Relaxed crystal structures

BeZnSi2P4 (I-4), relaxed in r2SCAN+rVV10:
{"group": "I-4", "cell": {"a": 5.23, "c": 10.335}, "sites": [["Be", "2a", 0, 0, 0], ["Zn", "2c", 0, 0.5, 0.25], ["Si", "2b", 0, 0, 0.5], ["Si", "2d", 0, 0.5, 0.75], ["P", "8g", 0.2372, 0.2514, 0.8803]]}

WSi2P4 (P63/mmc), relaxed in r2SCAN+rVV10:
{"group": "P6_3/mmc", "cell": {"a": 3.442, "c": 25.423}, "sites": [["W", "2c", "1/3", "2/3", 0.25], ["P", "4f", "1/3", "2/3", 0.694], ["Si", "4f", "1/3", "2/3", 0.6057], ["P", "4f", "1/3", "2/3", 0.4344]]}

W4NiSi8P16 (R3m), relaxed in r2SCAN+rVV10:
{"group": "R3m", "cell": {"a": 6.885, "c": 38.176}, "sites": [["Ni", "3a", 0, 0, 0.1557], ["W", "9b", 0.8317, 0.1683, -0.0002], ["W", "3a", 0, 0, 0.3319], ["P", "9b", 0.8407, 0.1593, 0.1224], ["P", "9b", 0.8334, 0.1666, 0.8761], ["P", "3a", 0, 0, 0.4562], ["P", "3a", 0, 0, 0.2114], ["P", "9b", 0.1682, 0.8318, 0.0361], ["P", "9b", 0.1651, 0.8349, 0.9622], ["P", "3a", 0, 0, 0.7055], ["P", "3a", 0, 0, 0.6288], ["Si", "9b", 0.169, 0.831, 0.0946], ["Si", "9b", 0.1643, 0.8357, 0.9035], ["Si", "3a", 0, 0, 0.766], ["Si", "3a", 0, 0, 0.5697]]}

LiW4Si9P15 (P-3m1), relaxed in r2SCAN+rVV10:
{"group": "P-3m1", "cell": {"a": 6.9, "c": 26.221}, "sites": [["Li", "1a", 0, 0, 0], ["Li", "1b", 0, 0, 0.5], ["W", "6i", 0.1655, 0.8345, 0.2483], ["W", "2d", "1/3", "2/3", 0.7507], ["P", "6i", 0.1637, 0.8363, 0.4293], ["P", "6i", 0.1654, 0.8346, 0.0711], ["P", "2d", "1/3", "2/3", 0.572], ["P", "2d", "1/3", "2/3", 0.931], ["P", "6i", 0.8341, 0.1659, 0.303], ["P", "6i", 0.832, 0.168, 0.195], ["Si", "2d", "1/3", "2/3", 0.3049], ["P", "2d", "1/3", "2/3", 0.1955], ["Si", "6i", 0.8331, 0.1669, 0.3885], ["Si", "6i", 0.8313, 0.1687, 0.1103], ["Si", "2d", "1/3", "2/3", 0.3928], ["Si", "2d", "1/3", "2/3", 0.1092]]}

NaW4Si9P15 (P-3m1), relaxed in r2SCAN+rVV10:
{"group": "P-3m1", "cell": {"a": 6.905, "c": 27.621}, "sites": [["Na", "1a", 0, 0, 0], ["Na", "1b", 0, 0, 0.5], ["W", "6i", 0.165, 0.835, 0.248], ["W", "2d", "1/3", "2/3", 0.751], ["P", "6i", 0.1647, 0.8353, 0.4197], ["P", "6i", 0.1664, 0.8336, 0.08], ["P", "2d", "1/3", "2/3", 0.5814], ["P", "2d", "1/3", "2/3", 0.9222], ["P", "6i", 0.8341, 0.1659, 0.3], ["P", "6i", 0.832, 0.168, 0.1973], ["Si", "2d", "1/3", "2/3", 0.3012], ["P", "2d", "1/3", "2/3", 0.1984], ["Si", "6i", 0.8333, 0.1667, 0.3813], ["Si", "6i", 0.8315, 0.1685, 0.1167], ["Si", "2d", "1/3", "2/3", 0.3843], ["Si", "2d", "1/3", "2/3", 0.1168]]}

LiW4Si9P15 (Cmc21), no spin, relaxed in r2SCAN+rVV10:
{"group": "Cmc2_1", "cell": {"a": 6.914, "b": 11.983, "c": 26.164}, "sites": [["Li", "4a", 0, -0.0134, 0.4968], ["W", "4a", 0, 0.1725, 0.2495], ["W", "4a", 0, 0.6716, 0.2496], ["W", "8b", 0.2516, 0.9212, 0.2497], ["Si", "4a", 0, 0.1712, 0.4371], ["P", "4a", 0, 0.6698, 0.4273], ["P", "8b", 0.2505, 0.9241, 0.4258], ["P", "4a", 0, 0.1702, 0.0719], ["P", "4a", 0, 0.6715, 0.0704], ["P", "8b", 0.2478, 0.9226, 0.0713], ["P", "4a", 0, 0.8382, 0.3038], ["P", "4a", 0, 0.3379, 0.3051], ["P", "8b", 0.2501, 0.0885, 0.3039], ["P", "4a", 0, 0.8383, 0.1961], ["P", "4a", 0, 0.3383, 0.195], ["P", "8b", 0.2503, 0.0883, 0.1961], ["Si", "4a", 0, 0.8368, 0.3897], ["Si", "4a", 0, 0.333, 0.3921], ["Si", "8b", 0.2431, 0.0927, 0.3899], ["Si", "4a", 0, 0.8371, 0.1107], ["Si", "4a", 0, 0.339, 0.1088], ["Si", "8b", 0.2526, 0.0887, 0.111]]}

CsBe3Si5P9 (P2221), relaxed in r2SCAN+rVV10:
{"group": "P222_1", "cell": {"a": 5.126, "b": 25.548, "c": 5.123}, "sites": [["Cs", "2b", 0.7504, 0.5, 0], ["Be", "2c", 0, 0.0496, 0.25], ["Si", "2d", 0.5, 0.9504, 0.25], ["Be", "2d", 0.5, 0.1487, 0.25], ["Si", "2c", 0, 0.8511, 0.25], ["Be", "2d", 0.5, 0.7521, 0.25], ["Si", "2c", 0, 0.248, 0.25], ["Si", "2c", 0, 0.6465, 0.25], ["Si", "2d", 0.5, 0.3538, 0.25], ["P", "2a", 0.2365, 0, 0], ["P", "4e", 0.75, 0.0993, 0.0135], ["P", "4e", 0.7354, 0.1986, 0.4991], ["P", "4e", 0.2596, 0.2976, 0.5072], ["P", "4e", 0.2513, 0.4034, -0.0025]]}

LiW4Si9P15 (P-3m1), no spin, relaxed in r2SCAN+rVV10:
{"group": "P-3m1", "cell": {"a": 6.898, "c": 26.137}, "sites": [["Li", "1a", 0, 0, 0], ["Li", "1b", 0, 0, 0.5], ["W", "6i", 0.1704, 0.8296, 0.2482], ["W", "2d", "1/3", "2/3", 0.7509], ["P", "6i", 0.167, 0.833, 0.4295], ["P", "6i", 0.1648, 0.8352, 0.0709], ["P", "2d", "1/3", "2/3", 0.57], ["P", "2d", "1/3", "2/3", 0.9332], ["P", "6i", 0.4995, 0.5005, 0.3037], ["P", "6i", 0.5014, 0.4986, 0.1939], ["Si", "2c", 0, 0, 0.3026], ["P", "2c", 0, 0, 0.1977], ["Si", "6i", 0.501, 0.499, 0.3901], ["Si", "6i", 0.5026, 0.4974, 0.1083], ["Si", "2c", 0, 0, 0.3892], ["Si", "2c", 0, 0, 0.1128]]}

NaBeSi3P5 (C2/c), relaxed in r2SCAN+rVV10:
{"group": "C2/c", "cell": {"a": 10.138, "b": 10.134, "c": 29.762, "beta": 94.93}, "sites": [["Na", "8f", 0.452, 0.3363, 0.4552], ["Na", "8f", 0.6525, 0.0368, 0.4552], ["Be", "4e", 0, 0.1869, 0.25], ["Be", "4e", 0, 0.687, 0.25], ["Be", "8f", 0.2501, 0.9368, 0.2498], ["Si", "8f", 0.2718, 0.1869, 0.3362], ["Si", "8f", 0.5203, 0.9359, 0.3366], ["Si", "8f", 0.0232, 0.9381, 0.3366], ["Si", "8f", 0.2718, 0.6867, 0.3362], ["Si", "8f", 0.0445, 0.1876, 0.4238], ["Si", "8f", 0.2931, 0.9362, 0.4239], ["P", "8f", 0.1356, 0.0622, 0.29], ["P", "8f", 0.3846, 0.8115, 0.29], ["P", "8f", 0.386, 0.3126, 0.2904], ["P", "8f", 0.6343, 0.0612, 0.2904], ["P", "8f", 0.1669, 0.3194, 0.3829], ["P", "8f", 0.415, 0.0698, 0.3832], ["P", "8f", 0.901, 0.0553, 0.3831], ["P", "8f", 0.1513, 0.8032, 0.383], ["P", "8f", 0.1748, 0.057, 0.4678], ["P", "8f", 0.4348, 0.8169, 0.4678]]}

CsBeSi3P5 (C2/c), relaxed in r2SCAN+rVV10:
{"group": "C2/c", "cell": {"a": 10.22, "b": 10.219, "c": 32.463, "beta": 94.52}, "sites": [["Cs", "8f", 0.4261, 0.3126, 0.4547], ["Cs", "8f", 0.6762, 0.0625, 0.4547], ["Be", "4e", 0, 0.1875, 0.25], ["Be", "4e", 0, 0.6875, 0.25], ["Be", "8f", 0.2499, 0.9375, 0.2497], ["Si", "8f", 0.2688, 0.1864, 0.3287], ["Si", "8f", 0.5186, 0.9367, 0.3287], ["Si", "8f", 0.0208, 0.9384, 0.3287], ["Si", "8f", 0.2706, 0.6886, 0.3287], ["Si", "8f", 0.0397, 0.1875, 0.4085], ["Si", "8f", 0.2897, 0.9375, 0.4086], ["P", "8f", 0.1342, 0.0624, 0.2862], ["P", "8f", 0.3839, 0.8127, 0.2862], ["P", "8f", 0.3844, 0.3124, 0.287], ["P", "8f", 0.6341, 0.0627, 0.287], ["P", "8f", 0.1621, 0.3194, 0.371], ["P", "8f", 0.4122, 0.0695, 0.3711], ["P", "8f", 0.8984, 0.0557, 0.371], ["P", "8f", 0.1484, 0.8056, 0.3711], ["P", "8f", 0.1748, 0.0626, 0.4493], ["P", "8f", 0.4249, 0.8125, 0.4493]]}

CsBeSi3P5 (C2/c), relaxed in r2SCAN:
{"group": "C2/c", "cell": {"a": 10.251, "b": 10.25, "c": 32.682, "beta": 94.5}, "sites": [["Cs", "8f", 0.4261, 0.3125, 0.4547], ["Cs", "8f", 0.6762, 0.0625, 0.4547], ["Be", "4e", 0, 0.1875, 0.25], ["Be", "4e", 0, 0.6875, 0.25], ["Be", "8f", 0.2499, 0.9375, 0.2496], ["Si", "8f", 0.2686, 0.1863, 0.3283], ["Si", "8f", 0.5183, 0.9365, 0.3283], ["Si", "8f", 0.0208, 0.9385, 0.3283], ["Si", "8f", 0.2706, 0.6887, 0.3283], ["Si", "8f", 0.0394, 0.1875, 0.4076], ["Si", "8f", 0.2894, 0.9375, 0.4077], ["P", "8f", 0.1342, 0.0623, 0.286], ["P", "8f", 0.3838, 0.8127, 0.286], ["P", "8f", 0.3844, 0.3123, 0.2869], ["P", "8f", 0.634, 0.0627, 0.2869], ["P", "8f", 0.1615, 0.3189, 0.3702], ["P", "8f", 0.4116, 0.069, 0.3703], ["P", "8f", 0.8986, 0.056, 0.3702], ["P", "8f", 0.1486, 0.806, 0.3703], ["P", "8f", 0.1745, 0.0625, 0.4481], ["P", "8f", 0.4246, 0.8124, 0.4481]]}

W4NiSi8P16 (R3m), no spin, relaxed in r2SCAN+rVV10:
{"group": "R3m", "cell": {"a": 6.891, "c": 37.918}, "sites": [["Ni", "3a", 0, 0, 0.5127], ["W", "9b", 0.8348, 0.1652, 0], ["W", "3a", 0, 0, 0.3329], ["P", "9b", 0.833, 0.167, 0.1238], ["P", "9b", 0.8297, 0.1703, 0.8766], ["P", "3a", 0, 0, 0.4559], ["P", "3a", 0, 0, 0.2082], ["P", "9b", 0.1671, 0.8329, 0.0374], ["P", "9b", 0.1664, 0.8336, 0.9617], ["P", "3a", 0, 0, 0.7039], ["P", "3a", 0, 0, 0.6309], ["Si", "9b", 0.1647, 0.8353, 0.0966], ["Si", "9b", 0.1677, 0.8323, 0.9021], ["Si", "3a", 0, 0, 0.7632], ["Si", "3a", 0, 0, 0.5729]]}

W5NiSi10P20 (Cmc21), relaxed in r2SCAN+rVV10:
{"group": "Cmc2_1", "cell": {"a": 17.223, "b": 5.966, "c": 25.292}, "sites": [["Ni", "4a", 0, 0.6672, 0.4812], ["W", "4a", 0, 0.3277, 0.2498], ["W", "8b", 0.1995, 0.3329, 0.2508], ["W", "8b", 0.3986, 0.3352, 0.25], ["P", "4a", 0, 0.341, 0.4356], ["P", "8b", 0.2003, 0.3322, 0.4365], ["P", "8b", 0.4023, 0.3292, 0.4349], ["P", "4a", 0, 0.3333, 0.0664], ["P", "8b", 0.2005, 0.3332, 0.0646], ["P", "8b", 0.3998, 0.3321, 0.0646], ["P", "4a", 0, 0.6654, 0.3033], ["P", "8b", 0.2002, 0.6669, 0.3072], ["P", "8b", 0.4002, 0.6657, 0.3075], ["P", "4a", 0, 0.6665, 0.1944], ["P", "8b", 0.2008, 0.6658, 0.1942], ["P", "8b", 0.3993, 0.6663, 0.1937], ["Si", "4a", 0, 0.666, 0.3904], ["Si", "8b", 0.2, 0.6648, 0.3963], ["Si", "8b", 0.4002, 0.6675, 0.3967], ["Si", "4a", 0, 0.6707, 0.1056], ["Si", "8b", 0.2, 0.6658, 0.1053], ["Si", "8b", 0.3985, 0.6642, 0.1051]]}

CsBe6Si9P15 (C2/m), relaxed in r2SCAN+rVV10:
{"group": "C2/m", "cell": {"a": 86.196, "b": 3.591, "c": 7.283, "beta": 92.41}, "sites": [["Cs", "4i", 0.2329, 0, 0.2407], ["Be", "4i", 0.5377, 0, 0.1438], ["Be", "4i", 0.5377, 0, 0.6438], ["Be", "4i", 0.5969, 0, 0.1731], ["Be", "4i", 0.5969, 0, 0.6732], ["Be", "4i", 0.6561, 0, 0.2026], ["Be", "4i", 0.6559, 0, 0.7025], ["Si", "4i", 0.0082, 0, 0.3791], ["Si", "4i", 0.0082, 0, 0.8791], ["Si", "4i", 0.0673, 0, 0.4085], ["Si", "4i", 0.0673, 0, 0.9084], ["Si", "4i", 0.1264, 0, 0.4376], ["Si", "4i", 0.1264, 0, 0.9381], ["Si", "4i", 0.1856, 0, 0.4695], ["Si", "4i", 0.1856, 0, 0.965], ["Si", "4i", 0.7156, 0, 0.7322], ["P", "4i", 0.5241, 0, 0.387], ["P", "4i", 0.5241, 0, 0.887], ["P", "4i", 0.0516, 0, 0.1507], ["P", "4i", 0.0516, 0, 0.6506], ["P", "4i", 0.5832, 0, 0.4164], ["P", "4i", 0.5832, 0, 0.9163], ["P", "4i", 0.1107, 0, 0.18], ["P", "4i", 0.1108, 0, 0.6801], ["P", "4i", 0.6424, 0, 0.4454], ["P", "4i", 0.6424, 0, 0.9461], ["P", "4i", 0.17, 0, 0.2095], ["P", "4i", 0.1697, 0, 0.7094], ["P", "4i", 0.7016, 0, 0.4625], ["P", "4i", 0.7016, 0, 0.9879], ["P", "4i", 0.231, 0, 0.74]]}

CsBe6Si9P15 (Cm), relaxed in r2SCAN+rVV10:
{"group": "Cm", "cell": {"a": 86.179, "b": 3.591, "c": 7.284, "beta": 92.42}, "sites": [["Cs", "2a", 0.2328, 0, 0.2415], ["Cs", "2a", 0.7669, 0, 0.7587], ["Be", "2a", 0.4622, 0, 0.8563], ["Be", "2a", 0.4622, 0, 0.3563], ["Be", "2a", 0.4031, 0, 0.8268], ["Be", "2a", 0.403, 0, 0.3268], ["Be", "2a", 0.3438, 0, 0.7973], ["Be", "2a", 0.344, 0, 0.2973], ["Be", "2a", 0.5214, 0, 0.3858], ["Be", "2a", 0.5214, 0, 0.8858], ["Be", "2a", 0.5805, 0, 0.4154], ["Be", "2a", 0.5805, 0, 0.9152], ["Be", "2a", 0.6396, 0, 0.4445], ["Be", "2a", 0.6396, 0, 0.9452], ["Si", "2a", 0.9918, 0, 0.6211], ["Si", "2a", 0.9918, 0, 0.121], ["Si", "2a", 0.9326, 0, 0.5915], ["Si", "2a", 0.9326, 0, 0.0916], ["Si", "2a", 0.8735, 0, 0.5623], ["Si", "2a", 0.8735, 0, 0.0618], ["Si", "2a", 0.8143, 0, 0.5303], ["Si", "2a", 0.8143, 0, 0.0347], ["Si", "2a", 0.2843, 0, 0.2676], ["Si", "2a", 0.0509, 0, 0.1506], ["Si", "2a", 0.0509, 0, 0.6506], ["Si", "2a", 0.11, 0, 0.18], ["Si", "2a", 0.1101, 0, 0.6801], ["Si", "2a", 0.1693, 0, 0.2096], ["Si", "2a", 0.1691, 0, 0.7094], ["Si", "2a", 0.1856, 0, 0.4696], ["Si", "2a", 0.1855, 0, 0.9658], ["Si", "2a", 0.7154, 0, 0.7326], ["P", "2a", 0.4759, 0, 0.6131], ["P", "2a", 0.4759, 0, 0.1131], ["P", "2a", 0.9483, 0, 0.8494], ["P", "2a", 0.9483, 0, 0.3494], ["P", "2a", 0.4167, 0, 0.5835], ["P", "2a", 0.4167, 0, 0.0837], ["P", "2a", 0.8892, 0, 0.8199], ["P", "2a", 0.8892, 0, 0.3199], ["P", "2a", 0.3576, 0, 0.5544], ["P", "2a", 0.3576, 0, 0.0537], ["P", "2a", 0.8299, 0, 0.7903], ["P", "2a", 0.8302, 0, 0.2905], ["P", "2a", 0.2983, 0, 0.5373], ["P", "2a", 0.2983, 0, 0.0118], ["P", "2a", 0.7689, 0, 0.2598], ["P", "2a", 0.0075, 0, 0.3789], ["P", "2a", 0.0075, 0, 0.8789], ["P", "2a", 0.535, 0, 0.1426], ["P", "2a", 0.535, 0, 0.6426], ["P", "2a", 0.0666, 0, 0.4085], ["P", "2a", 0.0666, 0, 0.9083], ["P", "2a", 0.5941, 0, 0.1721], ["P", "2a", 0.5942, 0, 0.6721], ["P", "2a", 0.1258, 0, 0.4376], ["P", "2a", 0.1258, 0, 0.9382], ["P", "2a", 0.6533, 0, 0.2017], ["P", "2a", 0.6531, 0, 0.7015], ["P", "2a", 0.7016, 0, 0.4622], ["P", "2a", 0.7015, 0, 0.9892], ["P", "2a", 0.2308, 0, 0.7404]]}

CsBe6Si9P15 (Cmcm), relaxed in r2SCAN+rVV10:
{"group": "Cmcm", "cell": {"a": 3.589, "b": 87.285, "c": 7.218}, "sites": [["Cs", "4c", 0, 0.2331, 0.25], ["Be", "4c", 0, 0.541, 0.25], ["Be", "4c", 0, 0.461, 0.25], ["Be", "4c", 0, 0.5983, 0.25], ["Be", "4c", 0, 0.4013, 0.25], ["Be", "4c", 0, 0.6571, 0.25], ["Be", "4c", 0, 0.343, 0.25], ["Si", "8f", 0, 0.0116, 0.0819], ["Si", "8f", 0, 0.0692, -0.0029], ["Si", "8f", 0, 0.1278, 0.0007], ["Si", "8f", 0, 0.1863, 0.9979], ["Si", "4c", 0, 0.284, 0.25], ["P", "8f", 0, 0.5263, 0.0098], ["P", "4c", 0, 0.0542, 0.25], ["P", "4c", 0, 0.9469, 0.25], ["P", "8f", 0, 0.5849, -0.0025], ["P", "4c", 0, 0.1121, 0.25], ["P", "4c", 0, 0.8877, 0.25], ["P", "8f", 0, 0.6435, 0.0007], ["P", "4c", 0, 0.1709, 0.25], ["P", "4c", 0, 0.8295, 0.25], ["P", "8f", 0, 0.7021, 0.0139], ["P", "4c", 0, 0.7688, 0.25]]}
